Relaxed structures from a DFT study of an O vacancy near the interface of amorphous HfO2 on amorphous InGaZn4O7

They can include metastable forms and reference structures, such as a clean host or a free molecule. Learned potentials proposed many of the starting structures, and made any amorphous part.

A reaction's end (Ga11H2Hf40In11O156Zn44, charge +2), relaxed in r2SCAN:
264
Lattice="11 0 0 0 11 0 0 0 26.5684" pbc="T T T"
H 3.821 9.069 0.19
H 4.41 8.72 0.534
O 3.045 6.701 0.646
O 0.033 7.17 0.601
In 1.397 2.546 0.85
O 6.509 8.886 0.939
O 9.649 9.48 0.875
Zn 0.117 10.776 1.03
Zn 7.303 7.078 1.146
O 6.141 5.514 1.311
Zn 5.883 1.778 1.483
O 1.439 4.537 1.452
O 1.834 9.912 1.502
O 5.132 10.963 1.466
In 7.895 10.4 1.623
Zn 2.53 8.22 1.905
O 10.811 1.573 1.999
Zn 4.409 5.993 1.981
Zn 3.287 0.071 2.123
Zn 10.13 7.909 2.205
O 7.752 1.374 2.3
O 2.578 1.845 2.463
O 5.345 3.245 2.558
O 8.857 4.091 2.689
Zn 6.885 4.355 2.715
Zn 5.442 9.17 2.706
Ga 9.239 2.32 2.776
O 8.391 7.254 2.774
O 4.19 7.768 2.897
Zn 1.427 5.16 3.237
O 3.428 5.398 3.606
O 0.089 6.508 3.638
O 7.021 9.945 3.606
Zn 0.94 1.832 3.703
In 3.692 3.204 3.731
O 10.239 9.171 3.91
O 4.021 10.518 3.952
In 9 5.712 4.126
Zn 5.789 0.291 4.402
O 1.675 3.521 4.42
O 9.939 1.855 4.506
O 2.16 8.346 4.455
O 7.052 4.89 4.623
Zn 8.218 8.766 4.59
Ga 3.571 6.963 4.694
Zn 10.155 10.931 4.741
Ga 0.376 7.949 4.771
O 5.003 2.065 5.02
O 1.282 0.291 5.064
Ga 2.739 10.011 5.126
Zn 6.351 3.366 5.493
O 8.272 7.194 5.678
O 5.051 7.388 5.695
Zn 1.033 4.695 5.913
O 10.038 4.965 5.85
Zn 9.558 3.069 6.102
Zn 6.516 6.146 6.12
O 8.87 10.343 6.085
O 2.404 6.11 6.214
O 6 10.849 6.37
Ga 1.182 1.358 6.619
O 0.106 7.931 6.573
O 7.763 2.41 6.703
Zn 5.35 8.985 6.745
Zn 4.676 1.315 6.774
O 3.27 9.473 6.839
Ga 7.69 0.496 6.928
O 0.468 3.009 6.908
O 5.33 4.502 6.873
In 9.457 6.577 7.338
O 2.848 1.121 7.368
Zn 10.225 9.569 7.392
Zn 3.701 5.301 7.501
Zn 1.981 7.682 7.565
O 0.046 0.346 7.664
O 7.612 5.532 7.959
O 6.343 8.347 8.332
In 6.566 3.667 8.425
Ga 2.662 10.474 8.444
O 5.223 2.027 8.499
O 7.7 0.278 8.736
Zn 0.637 3.891 8.713
O 10.699 5.584 8.72
O 9.401 8.391 8.744
O 3.464 6.92 8.825
O 1.414 9.141 8.795
O 2.601 4.166 8.868
Zn 3.308 2.376 9.207
Ga 0.225 0.943 9.415
Zn 4.636 8.365 9.443
Zn 5.742 0.555 9.622
In 6.74 6.472 9.608
O 4.187 10.26 9.565
O 2.033 0.8 9.799
O 10.666 2.614 9.802
In 7.712 9.357 9.792
O 5.333 4.914 10.01
In 10.95 8.962 10.326
Zn 8.268 1.374 10.413
O 7.363 3.14 10.399
In 3.277 5.532 10.445
O 10.096 10.895 10.363
Ga 10.295 5.933 10.458
O 6.054 8.018 10.844
O 8.441 6.14 10.865
O 4.071 2.112 11.027
O 6.905 -0.001 11.082
O 0.565 7.123 11.05
Zn 5.57 3.374 11.358
In 3.32 0.006 11.511
O 8.946 8.884 11.494
Zn 8.422 4.287 11.626
O 10.424 4.57 11.715
Zn 10.775 2.645 11.762
O 1.578 9.814 11.907
O 2.288 4.61 12.072
O 3.712 6.913 12.076
Zn 2.072 7.978 12.169
Zn 9.415 10.652 12.233
O 9.083 1.621 12.274
Zn 2.745 2.684 12.396
Zn 8.302 7.402 12.538
Ga 5.166 7.97 12.56
O 4.703 9.76 12.568
Zn 6.372 10.799 12.93
O 1.016 1.846 12.973
Zn 0.571 5.465 13.062
O 5.143 4.032 13.156
O 3.705 0.966 13.443
O 6.545 7.045 13.403
O 8.185 4.13 13.553
Zn 3.488 5.144 13.604
Zn 1.046 10.896 13.685
O 6.54 1.633 13.765
Ga 8.269 2.297 13.839
O 1.389 7.14 13.77
O 9.55 6.692 13.873
O 10.211 10 13.868
Zn 6.486 5.105 13.962
Zn 10.749 8.15 14.308
O 7.154 9.604 14.272
O 2.955 3.235 14.398
O 10.94 4.298 14.637
Zn 4.075 10.286 14.583
Hf 4.807 2.254 14.662
O 4.513 8.228 14.709
O 2.182 9.757 14.88
Hf 1.139 2.719 14.982
O 9.314 1.55 15.159
Hf 9.289 5.29 15.334
Hf 8.736 10.353 15.347
O 3.113 5.784 15.428
Hf 2.576 7.741 15.408
Hf 6.499 7.862 15.507
O 0.971 0.888 15.615
O 7.264 5.917 15.601
O 4.762 0.701 16.001
O 5.111 3.783 16.027
O 0.636 7.99 16.15
O 8.46 8.373 16.106
O 8.213 3.79 16.226
O 7.531 0.49 16.525
O 10.224 10.042 16.629
O 1.843 3.334 16.819
Hf 1.299 10.294 16.857
O 5.375 6.569 17.018
O 5.868 9.109 16.999
Hf 3.405 4.645 17.09
O 9.827 6.054 17.129
Hf 8.749 2.084 17.182
O 2.901 8.769 17.19
Hf 6.606 4.733 17.357
Hf 10.066 8.068 17.432
Hf 5.843 0.072 17.636
O 1.94 0.701 18.093
O 10.255 3.536 18.071
Hf 4.468 7.929 18.186
O 10.149 1.057 18.299
O 7.248 2.852 18.3
O 2.979 6.218 18.328
Hf 0.916 2.318 18.513
O 4.892 4.266 18.496
O 0.312 9.398 18.645
O 7.689 5.795 18.741
O 8.753 8.648 18.945
O 7.49 0.262 18.991
O 4.722 9.88 18.955
O 5.087 1.493 19.198
Hf 9.562 5.115 19.178
O 2.311 3.785 19.256
O 0.307 6.851 19.391
Hf 9.363 10.614 19.54
O 5.662 7.452 19.856
Hf 4.195 3.228 20.076
Hf 1.878 5.676 20.073
Hf 7.209 1.998 20.239
Hf 7.672 7.71 20.341
O 8.633 3.631 20.384
Hf 1.043 8.742 20.363
O 0.608 1.991 20.53
O 2.376 10.296 20.536
Hf 4.324 10.966 20.526
O 2.769 7.583 20.617
O 8.96 1.112 20.84
O 10.93 4.664 20.765
O 8.965 6.392 20.964
O 5.906 3.376 21.127
O 10.856 10.32 21.056
O 3.316 1.659 21.175
O 3.607 5.02 21.181
O 8.334 9.515 21.311
O 6.169 0.517 21.382
Hf 9.982 2.721 21.576
Hf 4.7 7.402 21.662
Hf 1.569 0.695 21.803
O 4.691 9.47 21.913
O 10.911 7.974 22.118
O 1.41 5.962 22.34
O 6.677 8.037 22.274
Hf 10.258 5.855 22.434
O 5.778 5.877 22.625
O 7.903 2.527 22.721
Hf 6.586 10.124 22.663
Hf 9.887 9.861 22.858
O 10.854 1.138 22.967
O 1.799 3.323 23.022
Hf 6.57 4.056 22.973
O 1.623 9.724 22.979
Hf 3.039 4.74 23.133
O 10.324 3.917 23.227
O 3.541 7.168 23.326
O 8.3 5.499 23.485
Hf 1.518 7.729 23.48
O 4.663 3.465 23.645
O 8.299 10.895 23.556
O 2.369 1.004 23.766
O 8.761 8.323 23.891
Hf 7.109 7.041 24.125
O 5.78 0.474 24.219
Hf 0.583 2.487 24.47
O 0.017 6.727 24.559
Hf 7.827 1.528 24.662
O 10.843 9.597 24.747
Hf 4.033 1.903 24.845
O 5.621 8.62 24.807
Zn 9.18 4.157 24.927
O 2.587 5.658 24.937
O 7.225 3.567 24.989
Hf 1.84 10.449 24.963
O 9.591 2.103 25.147
O 5.587 5.98 25.243
O 2.354 8.48 25.242
Hf 4.002 7.163 25.375
O 2.439 2.869 25.632
Hf 9.837 8.087 25.694
O 3.686 10.984 25.747
O 0.052 4.118 25.776
O 8.172 6.987 25.966
Hf 5.619 10.29 26.036
O 0.832 0.863 26.059
O 7.36 0.286 26.286
O 5.198 2.477 26.342
Zn 5.932 4.32 26.294
Hf 1.151 5.691 26.401

A reaction's end (Ga11H2Hf40In11O156Zn44, charge +2), relaxed in r2SCAN:
264
Lattice="11 0 0 0 11 0 0 0 26.5684" pbc="T T T"
H 4.311 8.695 0.166
H 3.139 10.764 0.192
O 3.035 6.626 0.594
O 0.009 7.153 0.561
In 1.475 2.53 0.86
O 6.674 8.904 0.91
O 9.74 9.49 0.878
Zn 0.185 10.797 1.017
Zn 7.351 7.046 1.138
O 6.161 5.507 1.32
O 1.436 4.524 1.44
O 2.016 10.074 1.367
Zn 5.904 1.747 1.455
Zn 2.879 8.395 1.462
O 5.114 10.922 1.497
In 8 10.43 1.612
O 10.874 1.578 1.999
Zn 4.428 6.032 1.956
Zn 10.181 7.902 2.2
O 7.806 1.394 2.273
Zn 3.354 0.116 2.388
O 2.623 1.892 2.511
O 5.393 3.206 2.564
Zn 5.554 9.136 2.631
O 8.893 4.105 2.68
Zn 6.916 4.337 2.711
Ga 9.291 2.34 2.759
O 8.431 7.258 2.763
O 4.223 7.826 2.839
Zn 1.472 5.197 3.213
O 3.47 5.444 3.59
O 0.121 6.527 3.633
O 7.071 9.962 3.586
Zn 0.969 1.893 3.737
In 3.752 3.259 3.763
O 10.281 9.19 3.903
In 9.029 5.724 4.122
O 4.066 10.544 4.096
Zn 5.856 0.285 4.426
O 1.723 3.575 4.429
O 9.98 1.878 4.496
O 2.201 8.384 4.54
O 7.082 4.894 4.615
Ga 3.602 7.037 4.641
Zn 8.262 8.782 4.583
Zn 10.198 10.949 4.746
Ga 0.419 7.965 4.767
O 5.049 2.079 5.035
O 1.306 0.313 5.089
Ga 2.754 10.029 5.224
Zn 6.399 3.373 5.504
O 8.286 7.207 5.671
O 5.083 7.421 5.659
O 10.061 4.982 5.847
Zn 1.058 4.731 5.917
Zn 9.589 3.087 6.103
Zn 6.529 6.159 6.099
O 8.906 10.362 6.084
O 2.426 6.129 6.222
O 6.044 10.859 6.389
Ga 1.204 1.376 6.645
O 0.116 7.94 6.569
O 7.803 2.422 6.712
Zn 5.387 8.993 6.745
Zn 4.702 1.319 6.777
Ga 7.731 0.509 6.942
O 0.493 3.03 6.907
O 5.354 4.521 6.869
O 3.316 9.47 6.912
In 9.472 6.591 7.333
O 2.873 1.119 7.38
Zn 10.257 9.577 7.396
Zn 3.717 5.313 7.489
Zn 2.005 7.69 7.563
O 0.056 0.366 7.677
O 7.63 5.545 7.959
O 6.36 8.357 8.341
In 6.583 3.683 8.428
O 5.245 2.038 8.504
Ga 2.681 10.479 8.478
O 7.726 0.291 8.749
Zn 0.655 3.903 8.716
O 10.705 5.588 8.719
O 9.414 8.404 8.746
O 3.484 6.929 8.835
O 1.415 9.151 8.796
O 2.62 4.171 8.867
Zn 3.328 2.384 9.211
Ga 0.237 0.952 9.43
Zn 4.65 8.377 9.447
Zn 5.757 0.571 9.636
In 6.752 6.483 9.604
O 4.205 10.27 9.598
O 2.046 0.81 9.813
O 10.685 2.626 9.809
In 7.726 9.367 9.796
O 5.35 4.92 10.014
In 10.957 8.967 10.329
Zn 8.284 1.382 10.419
O 7.375 3.146 10.403
In 3.291 5.535 10.443
O 10.111 10.903 10.379
Ga 10.302 5.937 10.456
O 8.449 6.145 10.866
O 6.065 8.023 10.851
O 4.085 2.117 11.034
O 0.574 7.125 11.046
O 6.921 0.005 11.091
Zn 5.582 3.38 11.358
In 3.33 0.01 11.526
O 8.957 8.889 11.499
Zn 8.429 4.294 11.63
O 10.428 4.577 11.719
Zn 10.783 2.653 11.769
O 1.588 9.816 11.91
O 2.294 4.611 12.068
O 3.72 6.911 12.085
Zn 2.078 7.977 12.16
Zn 9.42 10.656 12.243
O 9.092 1.627 12.281
Zn 2.751 2.689 12.397
Zn 8.304 7.404 12.533
Ga 5.173 7.974 12.562
O 4.713 9.764 12.582
Zn 6.385 10.796 12.936
O 1.022 1.848 12.98
Zn 0.576 5.465 13.062
O 5.145 4.03 13.157
O 6.551 7.046 13.405
O 3.703 0.969 13.451
O 8.185 4.129 13.556
Zn 3.494 5.149 13.595
Zn 1.046 10.898 13.685
O 6.542 1.63 13.771
Ga 8.269 2.294 13.842
O 1.385 7.144 13.759
O 9.548 6.687 13.87
O 10.213 10.002 13.878
Zn 6.484 5.107 13.961
Zn 10.742 8.147 14.305
O 7.159 9.603 14.285
O 2.958 3.239 14.403
O 10.94 4.293 14.636
Zn 4.08 10.285 14.589
Hf 4.808 2.253 14.664
O 4.517 8.229 14.713
O 2.18 9.764 14.879
Hf 1.145 2.72 14.988
O 9.301 1.541 15.167
Hf 9.281 5.282 15.323
O 3.107 5.788 15.419
Hf 2.573 7.746 15.39
Hf 8.742 10.345 15.364
Hf 6.509 7.86 15.506
O 0.963 0.892 15.627
O 7.259 5.912 15.601
O 4.766 0.7 16.006
O 5.109 3.784 16.026
O 0.634 7.975 16.139
O 8.467 8.36 16.109
O 8.2 3.784 16.226
O 7.542 0.469 16.561
O 10.229 10.029 16.646
O 1.843 3.338 16.83
Hf 1.298 10.287 16.859
O 5.36 6.553 17.008
O 5.87 9.098 17.006
Hf 3.401 4.658 17.081
O 9.812 6.033 17.12
Hf 8.743 2.088 17.189
O 2.895 8.765 17.176
Hf 6.596 4.721 17.353
Hf 10.085 8.039 17.443
Hf 5.837 0.063 17.645
O 1.928 0.696 18.102
O 10.245 3.524 18.07
Hf 4.461 7.926 18.165
O 10.128 1.046 18.316
O 7.239 2.832 18.311
O 2.965 6.215 18.336
Hf 0.906 2.312 18.517
O 4.878 4.259 18.491
O 0.337 9.364 18.64
O 7.672 5.798 18.736
O 8.755 8.637 18.939
O 7.45 0.227 19.033
O 4.702 9.876 18.953
O 5.093 1.484 19.216
Hf 9.549 5.11 19.171
O 2.288 3.777 19.278
O 0.256 6.803 19.345
Hf 9.336 10.599 19.536
O 5.624 7.42 19.831
Hf 4.182 3.226 20.07
Hf 1.836 5.665 20.068
Hf 7.18 1.958 20.267
Hf 7.64 7.684 20.305
O 8.608 3.606 20.393
Hf 1.028 8.755 20.384
O 0.581 1.986 20.536
Hf 4.319 10.954 20.536
O 2.359 10.301 20.551
O 2.706 7.556 20.651
O 10.893 4.648 20.764
O 8.939 1.082 20.866
O 8.922 6.367 20.953
O 10.814 10.313 21.041
O 3.3 1.664 21.143
O 5.888 3.365 21.131
O 3.597 5.026 21.195
O 8.294 9.484 21.31
O 6.125 0.495 21.457
Hf 9.954 2.705 21.576
Hf 4.671 7.33 21.643
Hf 1.567 0.715 21.801
O 4.662 9.415 21.879
O 10.884 7.915 22.078
O 6.654 7.971 22.22
O 1.386 5.888 22.331
Hf 10.205 5.841 22.427
O 7.882 2.495 22.731
O 5.738 5.842 22.672
Hf 6.503 10.033 22.718
Hf 9.81 9.829 22.817
O 1.506 9.665 22.918
O 10.88 1.11 23.016
O 1.796 3.225 23.025
Hf 6.562 4.03 22.965
Hf 2.987 4.698 23.137
O 10.304 3.893 23.23
O 3.542 7.232 23.323
Hf 1.507 7.656 23.437
O 8.272 5.452 23.46
O 4.641 3.453 23.646
O 8.22 10.858 23.57
O 2.53 0.857 23.71
O 8.744 8.267 23.843
Hf 7.083 7.013 24.104
O 5.646 0.454 24.306
Hf 0.515 2.514 24.504
O 10.974 6.722 24.518
Hf 7.782 1.498 24.672
O 5.739 8.691 24.65
O 10.726 9.644 24.733
Hf 4.048 1.905 24.806
Hf 1.682 10.409 24.837
Zn 9.126 4.159 24.933
O 2.522 5.712 24.87
O 7.166 3.553 24.988
O 9.529 2.103 25.167
O 2.239 8.493 25.211
O 5.56 6.051 25.293
Hf 3.994 7.253 25.378
O 2.41 2.863 25.591
Hf 9.819 8.065 25.666
O 0.002 4.135 25.768
O 8.176 6.942 25.935
O 3.567 10.936 25.882
O 0.821 0.883 26.004
Hf 5.616 10.174 26.102
O 7.321 0.281 26.306
Zn 5.889 4.335 26.298
O 5.134 2.487 26.362
Hf 1.141 5.683 26.393

A reaction's end (Ga11H2Hf40In11O156Zn44, charge +2), relaxed in r2SCAN:
264
Lattice="11 0 0 0 11 0 0 0 26.5684" pbc="T T T"
H 4.27 8.749 0.127
O 3.056 6.595 0.589
O 0.017 7.148 0.568
O 6.577 8.733 0.846
In 1.442 2.473 0.873
O 9.584 9.469 0.915
Zn 0.083 10.745 1.05
Zn 7.437 6.872 1.119
O 6.152 5.44 1.321
Zn 5.832 1.756 1.404
O 1.423 4.479 1.423
Zn 2.852 8.372 1.433
H 5.794 8.664 1.415
O 5.222 10.917 1.44
O 1.859 9.961 1.469
In 7.764 10.363 1.657
Zn 4.415 5.979 1.943
O 10.811 1.531 2.044
Zn 3.402 10.982 2.141
Zn 10.161 7.91 2.194
O 7.702 1.291 2.487
O 2.627 1.769 2.488
O 5.373 3.165 2.578
O 8.858 4.019 2.736
Zn 6.898 4.284 2.722
O 8.448 7.169 2.732
Ga 9.236 2.248 2.836
O 4.199 7.761 2.795
Zn 1.43 5.149 3.179
O 3.44 5.376 3.581
Zn 0.97 1.81 3.702
In 3.7 3.191 3.717
O 0.121 6.492 3.659
O 7.018 9.837 3.673
Zn 5.405 8.812 3.758
O 10.265 9.163 3.943
O 4.125 10.466 4.04
In 9.018 5.693 4.123
Zn 5.904 0.429 4.29
O 1.684 3.514 4.398
O 9.98 1.838 4.562
O 7.043 4.923 4.608
O 2.199 8.357 4.563
Ga 3.49 6.918 4.677
Zn 8.331 8.844 4.732
Ga 0.416 7.939 4.772
Zn 10.233 10.925 4.78
O 5.022 2.101 5.039
O 1.335 0.293 5.096
Ga 2.775 10.022 5.181
O 5.112 7.577 5.434
Zn 6.36 3.41 5.507
O 8.272 7.196 5.696
Zn 1.047 4.697 5.875
O 10.05 4.97 5.857
Zn 9.588 3.074 6.121
Zn 6.52 6.204 6.083
O 8.921 10.345 6.12
O 2.457 6.096 6.201
O 6.058 10.876 6.31
Ga 1.216 1.385 6.635
O 0.127 7.91 6.582
O 7.783 2.434 6.71
Zn 4.711 1.284 6.764
Zn 5.356 9.049 6.797
Ga 7.721 0.514 6.933
O 0.513 3.04 6.914
O 5.369 4.622 6.866
O 3.33 9.486 6.894
O 2.881 1.127 7.381
In 9.471 6.58 7.35
Zn 10.307 9.571 7.442
Zn 3.699 5.279 7.542
Zn 1.972 7.682 7.591
O 0.046 0.394 7.662
O 7.655 5.534 7.997
O 6.327 8.332 8.318
In 6.594 3.691 8.42
O 5.245 2.057 8.476
Ga 2.676 10.488 8.471
O 7.692 0.286 8.738
Zn 0.65 3.906 8.723
O 10.732 5.605 8.727
O 3.447 6.936 8.825
O 9.404 8.402 8.753
O 1.372 9.186 8.766
O 2.619 4.172 8.88
Zn 3.327 2.379 9.205
Ga 0.231 0.961 9.423
Zn 4.637 8.364 9.472
Zn 5.739 0.601 9.649
In 6.762 6.475 9.628
O 4.199 10.267 9.586
O 2.039 0.813 9.807
O 10.675 2.633 9.807
In 7.714 9.371 9.797
O 5.339 4.927 10.004
Zn 8.278 1.383 10.421
O 7.374 3.152 10.401
In 10.949 8.981 10.356
O 10.093 10.916 10.364
In 3.285 5.543 10.461
Ga 10.312 5.944 10.466
O 6.078 8.036 10.844
O 8.461 6.148 10.881
O 4.1 2.106 11.016
O 0.585 7.137 11.04
O 6.912 0.014 11.089
Zn 5.583 3.386 11.358
In 3.326 0.007 11.525
O 8.953 8.897 11.499
Zn 8.438 4.293 11.636
O 10.441 4.58 11.721
Zn 10.783 2.654 11.771
O 1.577 9.819 11.895
O 3.724 6.949 12.039
O 2.308 4.607 12.08
Zn 2.077 7.986 12.175
Zn 9.411 10.667 12.246
O 9.089 1.633 12.283
Zn 2.762 2.678 12.398
Zn 8.317 7.414 12.553
Ga 5.177 7.978 12.58
O 4.717 9.768 12.573
Zn 6.385 10.803 12.941
O 1.026 1.842 12.967
Zn 0.565 5.467 13.085
O 5.145 4.03 13.154
O 3.71 0.969 13.438
O 6.558 7.039 13.4
O 8.187 4.129 13.556
Zn 3.488 5.116 13.624
Zn 1.042 10.893 13.692
O 6.547 1.633 13.776
O 1.396 7.136 13.764
Ga 8.275 2.298 13.858
O 9.563 6.683 13.878
O 10.212 9.994 13.867
Zn 6.487 5.103 13.965
Zn 10.755 8.147 14.325
O 7.165 9.597 14.271
O 2.955 3.221 14.407
O 10.933 4.286 14.638
Zn 4.077 10.28 14.588
Hf 4.812 2.246 14.672
O 4.523 8.216 14.693
O 2.184 9.74 14.864
Hf 1.136 2.708 14.986
O 9.319 1.541 15.171
Hf 9.283 5.281 15.342
O 3.111 5.773 15.423
Hf 2.581 7.731 15.408
Hf 8.742 10.34 15.361
Hf 6.505 7.855 15.52
O 0.984 0.872 15.604
O 7.261 5.909 15.604
O 4.76 0.691 16.001
O 5.108 3.777 16.024
O 8.465 8.36 16.111
O 8.2 3.776 16.224
O 0.646 7.954 16.151
O 7.533 0.472 16.536
O 10.248 10.015 16.615
O 1.827 3.326 16.82
Hf 1.311 10.287 16.862
O 5.367 6.568 17.011
O 5.865 9.103 17.003
Hf 3.391 4.635 17.093
O 9.817 6.038 17.134
Hf 8.735 2.078 17.199
O 2.903 8.778 17.176
Hf 6.594 4.721 17.362
Hf 10.088 8.049 17.449
Hf 5.838 0.064 17.649
O 1.936 0.702 18.093
O 10.239 3.518 18.072
Hf 4.456 7.923 18.187
O 10.14 1.037 18.297
O 7.235 2.846 18.311
O 2.96 6.216 18.3
Hf 0.901 2.311 18.52
O 4.876 4.257 18.492
O 0.325 9.396 18.642
O 7.672 5.797 18.737
O 8.754 8.656 18.931
O 7.471 0.256 19.004
O 4.708 9.88 18.956
O 5.079 1.489 19.212
Hf 9.543 5.103 19.181
O 2.299 3.786 19.252
O 0.287 6.853 19.357
Hf 9.35 10.607 19.552
O 5.648 7.43 19.829
Hf 4.175 3.222 20.08
Hf 1.855 5.679 20.061
Hf 7.185 1.975 20.27
Hf 7.66 7.698 20.311
O 8.613 3.626 20.389
Hf 1.038 8.748 20.367
O 0.598 1.991 20.532
Hf 4.32 10.96 20.541
O 2.762 7.583 20.571
O 2.366 10.295 20.561
O 10.921 4.663 20.75
O 8.948 1.106 20.844
O 8.963 6.391 20.94
O 5.887 3.383 21.119
O 10.845 10.326 21.056
O 3.304 1.658 21.188
O 3.601 5.043 21.166
O 8.323 9.507 21.309
O 6.149 0.495 21.42
Hf 9.969 2.718 21.575
Hf 4.682 7.367 21.64
Hf 1.548 0.695 21.821
O 4.685 9.436 21.883
O 10.902 7.979 22.101
O 6.681 7.981 22.203
O 1.403 5.971 22.301
Hf 10.24 5.863 22.425
O 7.871 2.506 22.713
O 5.715 5.866 22.678
Hf 6.552 10.051 22.695
Hf 9.857 9.861 22.855
O 10.822 1.155 22.963
O 1.788 3.337 23.036
Hf 6.558 4.046 22.96
O 1.575 9.734 23.008
Hf 3.021 4.76 23.127
O 10.301 3.922 23.213
O 3.534 7.27 23.315
O 8.265 5.481 23.432
Hf 1.505 7.722 23.477
O 4.639 3.483 23.637
O 8.251 10.877 23.569
O 2.32 1.01 23.781
O 8.751 8.304 23.864
Hf 7.093 7.035 24.097
O 5.71 0.52 24.23
Hf 0.539 2.506 24.48
O 10.975 6.728 24.516
O 5.747 8.731 24.608
Hf 7.78 1.505 24.669
Hf 3.985 1.926 24.818
O 10.769 9.642 24.771
Zn 9.137 4.164 24.912
O 2.532 5.736 24.866
O 7.184 3.57 24.975
Hf 1.784 10.454 24.995
O 9.54 2.108 25.141
O 5.582 6.086 25.298
O 2.24 8.473 25.266
Hf 3.995 7.27 25.375
O 2.388 2.902 25.629
O 10.995 4.144 25.744
Hf 9.829 8.079 25.676
O 3.624 0.038 25.761
O 8.196 6.924 25.921
Hf 5.503 10.279 25.978
O 0.777 0.882 26.076
Zn 5.881 4.349 26.248
O 7.291 0.271 26.314
O 5.121 2.535 26.331
Hf 1.141 5.666 26.375
